Relaxed surfaces of TcGeHg10Se4S8 (P1)

Miller indices refer to the conventional cell with roughly a = 7.3 Å, b = 9.4 Å, c = 9.4 Å, alpha = 84.2°, beta = 82.7°, gamma = 82.7°. A slab's termination, or an adsorbate's site, needn't be the most stable one. Unless it was free, the lattice is the bulk crystal's, which may come from another functional.

A (011) slab (4 Ge, 40 Hg, 32 S, 16 Se and 4 Tc atoms, net moment 0.3 μB), relaxed in r2SCAN+rVV10 with the first 32 atoms held:
96
Lattice="14.385 0 0 -7.2455 12.5433 0 0 0 28.238" pbc="T T F"
Hg -0.444 1.407 12.664
Hg 6.712 1.435 12.651
Hg -4.103 7.706 12.651
Hg 3.126 7.679 12.664
Hg 3.054 3.055 13.036
Hg 6.624 9.327 13.036
Hg 10.232 3.047 13.114
Hg -0.654 5.231 13.1
Hg 6.63 5.27 13.108
Hg -0.583 9.318 13.114
Hg -4.185 11.542 13.108
Hg 2.915 11.503 13.1
S 4.281 1.011 13.918
S 11.44 0.966 13.899
Se 4.103 5.256 13.919
Se 11.232 5.299 13.918
S 0.624 7.238 13.899
S 7.851 7.283 13.918
Se 7.673 11.528 13.919
Se 0.417 11.571 13.918
S 7.764 3.095 14.068
S -3.051 9.366 14.068
S 0.569 3.08 14.17
S 4.139 9.352 14.17
Ge -0.301 1.57 15.942
Ge 3.268 7.842 15.942
Hg 3.751 0.877 16.354
Hg 11.423 4.711 16.443
Hg 7.321 7.149 16.354
Hg 0.608 10.982 16.443
Tc 7.556 2.727 16.473
Tc -3.26 8.999 16.473
S 1.206 5.477 7.806
S 4.771 11.751 7.805
Hg 12.164 1.873 8.012
Hg 1.348 8.144 8.011
Hg -1.984 4.599 8.191
Hg 1.582 10.871 8.189
Hg 8.96 0.767 9.445
Ge 8.935 4.678 9.392
Hg -1.849 7.039 9.442
Ge -1.882 10.949 9.392
Tc 5.27 11.211 9.849
Tc 1.704 4.938 9.851
Se 13.792 0.608 10.263
Se 6.256 0.673 10.263
S 2.8 2.97 10.312
Hg 5.084 3.697 10.27
Se 2.978 6.881 10.263
Se 9.828 6.943 10.263
S 6.366 9.242 10.312
Hg -5.735 9.97 10.271
S 9.936 2.887 10.527
S 6.907 5.184 10.532
S -0.879 9.159 10.528
S -3.91 11.454 10.532
S -0.299 4.752 10.686
S 3.267 11.027 10.684
Hg 11.089 0.896 16.563
Hg 0.272 7.167 16.559
Se 1.599 4.837 16.723
Hg 4.285 4.864 16.734
Se 5.167 11.109 16.722
Hg 7.853 11.134 16.731
Se 8.655 4.695 17.249
Se -2.161 10.966 17.25
S 8.638 0.937 17.254
S 5.489 2.72 17.307
S -2.177 7.209 17.255
S 9.059 8.991 17.308
S 1.543 0.926 17.482
S 12.613 2.821 17.516
S 5.114 7.199 17.483
S 1.796 9.091 17.515
Hg 1 4.288 19.068
Hg 4.585 10.547 19.069
Hg 8.648 0.736 19.899
Hg -2.171 7.012 19.902
Hg 8.614 4.815 19.99
Hg -2.202 11.094 19.994
Hg 5.039 2.683 20.059
Hg 8.615 8.955 20.06
Hg 2.298 0.709 20.532
Hg 5.873 6.975 20.544
Hg 11.882 3.622 20.602
Hg 1.066 9.895 20.599
S 6.281 0.643 20.686
S -0.665 5.088 20.72
S 9.847 6.91 20.688
S 2.907 11.355 20.711
Se 2.577 3.131 20.865
Se 6.15 9.397 20.873
S 6.275 4.717 20.97
S -4.544 10.994 20.965
Se -1.11 9.011 21.25
Se 9.707 2.735 21.25
